Relaxed structures: Fd-3m La2Zr2O7(110) on I4/mcm CsN3(112)

2 cells of La2Zr2O7(110) on 3 of CsN3(112), with [001] along [1-31]; the film is strained by +4.3% and −2.3% in the plane and −0.5% along its normal. The learned potential PET-MAD placed the film on the substrate, for up to three pairs of terminations. DFT then relaxed up to 6 Å on each side of the interface, with the rest of the substrate held and the rest of the film rigid, and the same atoms of each slab alone.

The interface (36 Cs, 40 La, 108 N, 140 O and 40 Zr atoms), relaxed in r2SCAN+rVV10:
364
Lattice="6.0835 9.1874 0 -12.167 9.1874 0 0 0 50.4" pbc="T T F"
N -10.405 11.495 6.739
N -4.322 11.495 6.739
N 1.762 11.495 6.739
Cs -2.363 4.632 6.803
Cs -8.451 9.162 6.797
Cs -2.368 9.162 6.797
Cs 3.716 9.162 6.797
Cs -8.447 13.819 6.803
Cs -2.363 13.819 6.803
N -5.397 5.718 6.894
N 0.687 5.718 6.894
N -5.403 6.895 6.877
N 0.681 6.895 6.877
N -5.404 8.072 6.857
N 0.679 8.072 6.857
N -5.397 14.905 6.894
N -5.403 16.082 6.877
N -5.404 17.259 6.857
N 0.664 2.306 7.139
N -5.42 11.493 7.139
N 0.664 11.493 7.139
N -0.439 2.303 7.56
N -6.522 11.49 7.56
N -0.439 11.49 7.56
N -7.967 6.898 9.023
N -1.883 6.898 9.023
N 4.2 6.898 9.023
N -2.737 2.288 9.822
N -2.741 3.464 9.824
N -8.821 6.897 9.833
N -2.738 6.897 9.833
N 3.346 6.897 9.833
Cs -11.861 9.209 9.849
Cs -5.778 9.209 9.849
Cs 0.306 9.209 9.849
N -8.816 10.3 9.832
N -2.733 10.3 9.832
N 3.351 10.3 9.832
N -8.821 11.476 9.822
N -2.737 11.476 9.822
N -8.824 12.651 9.824
N -2.741 12.651 9.824
Cs -5.783 4.58 9.857
Cs 0.301 4.58 9.857
Cs -5.783 13.768 9.857
N -3.591 6.895 10.642
N 2.493 6.895 10.642
N -3.59 16.082 10.642
N 0.867 2.297 12.115
N -5.216 11.484 12.115
N 0.867 11.484 12.115
N -0.026 2.297 12.891
Cs -3.068 4.594 12.891
Cs 3.015 4.594 12.891
N -6.11 5.707 12.891
N -0.026 5.707 12.891
N -6.11 6.891 12.891
N -0.027 6.891 12.891
N -6.11 8.074 12.891
N -0.027 8.074 12.891
Cs -9.152 9.187 12.891
Cs -3.068 9.187 12.891
Cs 3.015 9.187 12.891
N -6.11 11.484 12.891
N -0.026 11.484 12.891
Cs -3.068 13.781 12.891
N -6.11 14.894 12.891
N -6.11 16.078 12.891
N -6.11 17.262 12.891
N -0.92 2.297 13.667
N -7.004 11.484 13.667
N -0.92 11.484 13.667
N -8.685 6.891 15.126
N -2.601 6.891 15.126
N 3.482 6.891 15.126
N -3.495 3.481 15.902
Cs -0.453 4.594 15.902
N -3.495 6.891 15.902
N 2.588 6.891 15.902
Cs -6.537 9.187 15.902
Cs -0.453 9.187 15.902
Cs 5.63 9.187 15.902
N -9.579 10.3 15.902
N -3.495 10.3 15.902
N 2.588 10.3 15.902
N -9.579 11.484 15.902
N -3.495 11.484 15.902
N 2.588 11.484 15.902
N -9.579 12.668 15.902
N -3.495 12.668 15.902
Cs -6.537 13.781 15.902
Cs -0.453 13.781 15.902
N -3.495 16.078 15.902
N -4.389 6.891 16.679
N 1.694 6.891 16.679
N -4.389 16.078 16.679
N 0.112 2.348 17.974
N -0.116 11.445 18.214
N -5.737 11.457 18.262
N -7.117 7.919 18.611
N -6.88 11.46 18.555
N -0.844 2.264 18.655
Cs -4.042 4.559 18.837
N -7.035 6.765 18.822
Cs -10.115 9.176 18.771
N -8.019 11.446 18.841
N -1.052 5.812 18.869
Cs -3.635 9.262 18.933
Cs 2.242 4.69 18.952
N -6.96 5.609 19.036
N -0.877 6.964 19.055
N 5.216 8.034 19.052
Cs 2.216 9.169 19.122
N -0.858 11.491 19.131
Cs -3.825 13.808 19.082
N -6.838 14.867 19.129
N -6.892 16.043 19.089
N -0.708 8.114 19.236
N -1.8 2.18 19.338
N -1.602 11.534 20.042
N 1.454 2.346 21.036
N -4.747 7.167 21.053
Cs -7.237 9.466 21.207
N -3.703 16.464 21.34
Cs -1.389 4.203 21.535
N 3.269 7.024 21.608
N -3.719 7.152 21.599
N -9.727 11.797 21.596
N 1.475 12.401 21.661
N 2.296 6.424 21.846
N 2.069 11.438 21.993
N 1.305 5.805 22.05
N -2.664 7.14 22.14
N -4.422 10.518 22.15
Cs 5.516 9.351 22.164
N -4.09 11.657 22.195
N -8.716 12.066 22.154
N -3.763 12.777 22.236
N 2.658 10.471 22.317
Cs -0.869 14.304 22.327
N -3.619 16.288 22.503
Cs -0.714 9.67 22.596
Cs -6.51 14.368 22.837
N -3.54 16.083 23.658
O -7.926 9.623 24.12
O 1.422 2.413 24.288
O -1.87 4.95 24.284
O -4.685 7.018 24.306
La 0.775 4.91 24.495
Zr -2.599 6.881 24.507
La -5.29 9.431 24.472
Zr -8.67 11.537 24.493
O -6.616 12.046 24.724
O -0.555 7.388 24.75
O -2.909 9.057 24.859
O -9.005 13.697 24.863
La -8.635 8.089 25.865
O 1.787 6.595 26.015
O -4.337 11.112 26.041
La -2.483 3.638 26.23
O -0.466 10.005 26.203
O -6.541 14.602 26.206
La 0.567 1.408 26.348
O -0.088 3.809 26.341
O -6.269 8.383 26.31
O 4.22 10.392 26.301
O -1.862 14.915 26.274
O -4.748 3.796 26.359
Zr 3.643 5.747 26.449
La -5.547 5.985 26.374
O -2.987 6.319 26.39
Zr 0.439 8.139 26.37
O -10.825 8.409 26.36
Zr -2.458 10.316 26.446
O -9.029 10.918 26.364
Zr -5.631 12.726 26.367
O 4.135 7.318 27.745
O 1.573 9.178 27.78
O -1.963 11.877 27.756
O -4.504 13.764 27.774
O -0.435 7.206 27.873
O -3.007 9.142 27.932
O -6.515 11.808 27.868
O -9.093 13.768 27.94
Zr 3.629 9.458 28.058
La 0.57 11.683 28.059
Zr -2.462 14.051 28.071
La -5.476 16.306 28.079
La 0.487 4.659 28.335
Zr -2.512 6.998 28.274
La -5.661 9.271 28.302
Zr -8.589 11.586 28.266
O -4.532 6.912 28.545
O -10.613 11.51 28.539
O -0.465 0.42 28.564
O -2.977 2.265 28.577
O -6.547 5.004 28.561
O -1.995 5.016 28.591
O -2.975 16.024 28.586
O -8.066 9.672 28.688
Zr 0.552 1.341 30.104
O -0.447 3.234 30.103
Zr -2.49 3.633 30.104
O -4.528 4.038 30.104
Zr -5.531 5.935 30.104
La 3.595 5.932 30.103
O 1.28 5.957 30.104
O -6.531 7.827 30.103
O -2.005 7.831 30.103
Zr -8.573 8.227 30.104
La 0.552 8.228 30.104
O -10.612 8.632 30.104
O 3.111 8.624 30.104
La -2.489 10.525 30.103
O -0.174 10.502 30.105
O -4.804 10.551 30.104
O -8.088 12.425 30.103
La -5.531 12.822 30.104
O -2.973 13.217 30.104
O -6.257 15.096 30.105
O -0.457 0.393 31.676
O -2.967 2.274 31.672
O -6.54 4.987 31.676
O -2.008 4.997 31.668
O -9.05 6.868 31.672
O -4.523 6.874 31.681
O -8.091 9.591 31.668
O -10.607 11.468 31.681
La 0.551 4.784 32.001
Zr -2.489 7.08 32
La -5.533 9.378 32.001
Zr 3.596 9.376 32
Zr -8.573 11.674 32
La 0.552 11.675 32.001
Zr -2.488 13.97 32
La -5.532 16.268 32.001
O -0.458 7.286 32.325
O 4.073 7.294 32.332
O -2.966 9.164 32.33
O 1.562 9.172 32.322
O -6.542 11.88 32.325
O -2.011 11.888 32.332
O -9.05 13.758 32.33
O -4.522 13.766 32.322
La 0.552 1.338 33.897
La -2.489 3.635 33.897
O -0.174 3.611 33.898
O -4.804 3.661 33.898
La -5.531 5.931 33.897
Zr 3.594 5.93 33.897
O -2.973 6.327 33.897
O 1.556 6.335 33.897
La -8.572 8.229 33.897
O -6.257 8.205 33.898
Zr 0.552 8.231 33.897
O -10.887 8.254 33.898
O -0.447 10.124 33.897
O 4.079 10.128 33.897
Zr -2.49 10.524 33.897
O -9.056 10.921 33.897
O -4.528 10.929 33.897
Zr -5.531 12.825 33.897
O -6.531 14.718 33.897
O -2.005 14.722 33.897
O -0.457 7.283 35.469
O 4.076 7.294 35.462
O -2.967 9.165 35.466
O 1.561 9.171 35.474
O -6.54 11.877 35.469
O -2.008 11.888 35.462
O -9.05 13.759 35.466
O -4.523 13.765 35.474
La 0.552 4.784 35.795
Zr -2.488 7.08 35.794
La -5.532 9.378 35.795
Zr 3.594 9.377 35.794
Zr -8.571 11.673 35.794
La 0.551 11.675 35.794
Zr -2.489 13.971 35.794
La -5.533 16.268 35.794
O -0.459 0.396 36.118
O -2.966 2.274 36.123
O -6.542 4.989 36.118
O -2.011 4.998 36.126
O -9.05 6.868 36.123
O -4.522 6.875 36.116
O -8.094 9.591 36.126
O -10.605 11.469 36.116
Zr 0.552 1.341 37.691
O -0.447 3.234 37.69
Zr -2.49 3.633 37.691
O -4.528 4.038 37.691
Zr -5.531 5.935 37.691
La 3.595 5.932 37.69
O 1.28 5.957 37.691
O -6.531 7.827 37.69
O -2.005 7.831 37.69
Zr -8.573 8.227 37.691
La 0.552 8.228 37.691
O -10.612 8.632 37.691
O 3.111 8.624 37.691
La -2.489 10.525 37.69
O -0.174 10.502 37.692
O -4.804 10.551 37.691
O -8.088 12.425 37.69
La -5.531 12.822 37.691
O -2.973 13.217 37.691
O -6.257 15.096 37.692
O -0.463 0.423 39.234
O -2.976 2.252 39.185
O -6.547 5.016 39.234
O -1.988 5.016 39.21
O -9.059 6.846 39.185
O -4.534 6.924 39.249
O -8.072 9.609 39.21
O -10.617 11.517 39.249
La 0.497 4.647 39.463
Zr -2.512 6.998 39.495
La -5.587 9.241 39.463
Zr -8.595 11.592 39.495
Zr 3.626 9.457 39.719
La 0.561 11.667 39.748
Zr -2.457 14.051 39.719
La -5.522 16.261 39.748
O -3.005 9.153 39.841
O -9.088 13.747 39.841
O -0.454 7.218 39.907
O -6.538 11.811 39.907
O 4.115 7.306 40.047
O 1.594 9.145 40.013
O -1.969 11.899 40.047
O -4.489 13.739 40.013
O -4.728 3.821 41.397
Zr 3.62 5.718 41.361
O -2.992 6.326 41.394
Zr 0.425 8.128 41.423
O -10.812 8.415 41.397
Zr -2.464 10.312 41.361
O -9.076 10.92 41.394
Zr -5.659 12.722 41.423
La 0.501 1.371 41.507
O -0.061 3.844 41.501
La -5.582 5.965 41.507
O -6.145 8.437 41.501
O -0.472 9.988 41.484
O 4.215 10.423 41.481
O -6.556 14.582 41.484
O -1.869 15.017 41.481
La -2.489 3.674 41.595
La -8.572 8.268 41.595
O 1.738 6.525 41.725
O -4.346 11.119 41.725
O -2.941 9.071 42.913
O -9.024 13.665 42.913
O -0.535 7.363 43.031
O -6.619 11.957 43.031
Zr -2.591 6.921 43.213
Zr -8.674 11.514 43.213
La 0.716 4.883 43.309
La -5.367 9.476 43.309
O -1.878 4.996 43.524
O -7.961 9.589 43.524
O 1.475 2.455 43.561
O -4.608 7.049 43.561

The strained slab of Fd-3m La2Zr2O7(110) alone (40 La, 140 O and 40 Zr atoms), relaxed in r2SCAN+rVV10:
220
Lattice="6.0835 9.1874 0 -12.167 9.1874 0 0 0 33.6" pbc="T T F"
O 1.462 2.492 7.139
O -4.623 7.086 7.141
O -1.868 5.026 7.19
O -7.95 9.619 7.191
La 0.688 4.862 7.386
La -5.398 9.455 7.387
Zr -2.604 6.937 7.484
Zr -8.686 11.53 7.484
O -0.563 7.415 7.669
O -6.645 12.009 7.668
O -2.964 9.104 7.777
O -9.047 13.695 7.778
O 1.694 6.526 8.976
O -4.396 11.111 8.987
La -2.514 3.667 9.122
La -8.598 8.259 9.123
La 0.486 1.393 9.198
O -0.099 3.813 9.21
La -5.598 5.987 9.2
O -6.184 8.404 9.211
O -0.497 10.016 9.227
O 4.179 10.449 9.218
O -6.581 14.61 9.228
O -1.905 15.041 9.217
O -4.761 3.834 9.273
Zr 3.596 5.744 9.336
O -3.016 6.359 9.301
Zr 0.409 8.152 9.277
O -10.845 8.428 9.273
Zr -2.488 10.337 9.336
O -9.1 10.953 9.301
Zr -5.675 12.745 9.278
O 4.086 7.342 10.642
O -1.998 11.937 10.64
O 1.566 9.179 10.693
O -4.517 13.772 10.693
O -0.467 7.229 10.792
O -6.553 11.825 10.793
O -3.032 9.176 10.853
O -9.118 13.771 10.853
Zr 3.6 9.479 10.979
La 0.54 11.692 10.957
Zr -2.483 14.073 10.979
La -5.545 16.288 10.958
La 0.477 4.699 11.219
Zr -2.533 7.027 11.203
La -5.605 9.294 11.217
Zr -8.617 11.621 11.203
O 1.532 2.344 11.448
O -4.551 6.937 11.448
O -0.482 0.446 11.454
O -3.009 2.29 11.494
O -6.566 5.04 11.454
O -2.015 5.04 11.483
O -9.093 6.884 11.493
O -8.098 9.635 11.484
Zr 0.53 1.37 13.009
O -0.469 3.263 13.008
Zr -2.511 3.663 13.009
O -4.55 4.068 13.009
Zr -5.553 5.964 13.009
O 1.258 5.987 13.009
La 3.573 5.961 13.008
O -6.553 7.857 13.008
O -2.026 7.861 13.008
Zr -8.595 8.257 13.009
La 0.531 8.258 13.009
O -10.633 8.661 13.009
O 3.089 8.653 13.009
O -0.195 10.531 13.01
O -4.825 10.581 13.009
La -2.51 10.555 13.008
O -8.11 12.455 13.008
La -5.553 12.852 13.009
O -2.995 13.247 13.009
O -6.279 15.125 13.01
O -0.478 0.422 14.581
O -2.989 2.304 14.577
O -6.562 5.016 14.581
O -2.029 5.027 14.573
O -9.072 6.898 14.577
O -4.545 6.904 14.586
O -8.113 9.621 14.573
O -10.628 11.498 14.586
La 0.529 4.813 14.906
Zr -2.511 7.11 14.905
La -5.554 9.407 14.906
Zr 3.574 9.406 14.906
Zr -8.595 11.704 14.905
La 0.53 11.704 14.906
Zr -2.51 14 14.906
La -5.554 16.298 14.906
O -0.48 7.316 15.23
O 4.051 7.324 15.238
O -2.988 9.194 15.235
O 1.54 9.202 15.228
O -6.564 11.909 15.23
O -2.032 11.918 15.238
O -9.071 13.788 15.235
O -4.543 13.795 15.228
La 0.531 1.367 16.803
O -0.195 3.641 16.804
O -4.825 3.69 16.803
La -2.51 3.664 16.802
La -5.553 5.961 16.803
Zr 3.572 5.96 16.802
O -2.995 6.356 16.802
O 1.534 6.365 16.802
O -6.279 8.235 16.804
O -10.909 8.284 16.803
La -8.594 8.258 16.802
Zr 0.531 8.261 16.802
O -0.469 10.154 16.802
O 4.057 10.158 16.802
Zr -2.511 10.553 16.802
O -9.078 10.95 16.802
O -4.55 10.958 16.802
Zr -5.553 12.855 16.802
O -6.552 14.748 16.802
O -2.026 14.751 16.802
O -0.478 7.313 18.374
O 4.054 7.324 18.367
O -2.988 9.194 18.371
O 1.539 9.201 18.38
O -6.562 11.907 18.374
O -2.029 11.917 18.367
O -9.072 13.788 18.371
O -4.545 13.794 18.38
La 0.53 4.814 18.7
Zr -2.51 7.109 18.699
La -5.554 9.408 18.7
Zr 3.572 9.407 18.699
Zr -8.593 11.703 18.699
La 0.529 11.704 18.699
Zr -2.511 14.001 18.699
La -5.554 16.298 18.699
O -0.48 0.425 19.023
O -2.988 2.303 19.028
O -6.564 5.019 19.023
O -2.032 5.027 19.031
O -9.071 6.897 19.028
O -4.543 6.905 19.021
O -8.116 9.621 19.031
O -10.627 11.499 19.021
Zr 0.53 1.37 20.596
O -0.469 3.263 20.595
Zr -2.511 3.663 20.596
O -4.55 4.068 20.596
Zr -5.553 5.964 20.596
O 1.258 5.987 20.596
La 3.573 5.961 20.595
O -6.553 7.857 20.595
O -2.026 7.861 20.595
Zr -8.595 8.257 20.596
La 0.531 8.258 20.596
O -10.633 8.661 20.596
O 3.089 8.653 20.596
O -0.195 10.531 20.597
O -4.825 10.581 20.596
La -2.51 10.555 20.595
O -8.11 12.455 20.595
La -5.553 12.852 20.596
O -2.995 13.247 20.596
O -6.279 15.125 20.597
O -0.485 0.452 22.14
O -2.998 2.281 22.09
O -6.569 5.046 22.14
O -2.01 5.045 22.115
O -9.081 6.875 22.09
O -8.094 9.639 22.115
O 1.528 2.359 22.154
O -4.556 6.953 22.154
La 0.475 4.677 22.368
Zr -2.534 7.028 22.401
La -5.609 9.27 22.368
Zr -8.617 11.621 22.401
Zr 3.605 9.487 22.624
Zr -2.479 14.08 22.624
O -3.027 9.183 22.746
La 0.54 11.696 22.653
O -9.11 13.776 22.746
La -5.544 16.29 22.653
O -0.476 7.247 22.812
O -6.56 11.841 22.812
O 1.573 9.175 22.918
O -4.511 13.768 22.918
O 4.093 7.335 22.952
O -1.99 11.929 22.952
O -4.75 3.851 24.302
Zr 3.598 5.748 24.266
O -3.014 6.356 24.299
Zr 0.403 8.157 24.328
O -10.834 8.444 24.302
Zr -2.485 10.341 24.266
O -9.098 10.949 24.299
Zr -5.68 12.751 24.328
La 0.48 1.4 24.412
O -0.083 3.873 24.406
La -5.604 5.994 24.412
O -6.167 8.467 24.406
O -0.494 10.018 24.389
O 4.193 10.453 24.386
O -6.577 14.612 24.389
O -1.89 15.047 24.386
La -2.51 3.704 24.5
La -8.594 8.297 24.5
O 1.716 6.555 24.631
O -4.368 11.149 24.631
O -2.963 9.101 25.819
O -9.046 13.695 25.819
O -0.557 7.393 25.936
O -6.64 11.987 25.936
Zr -2.612 6.95 26.118
Zr -8.696 11.544 26.118
La 0.694 4.912 26.214
La -5.389 9.506 26.214
O -1.9 5.025 26.429
O -7.983 9.619 26.429
O 1.453 2.484 26.466
O -4.63 7.078 26.466
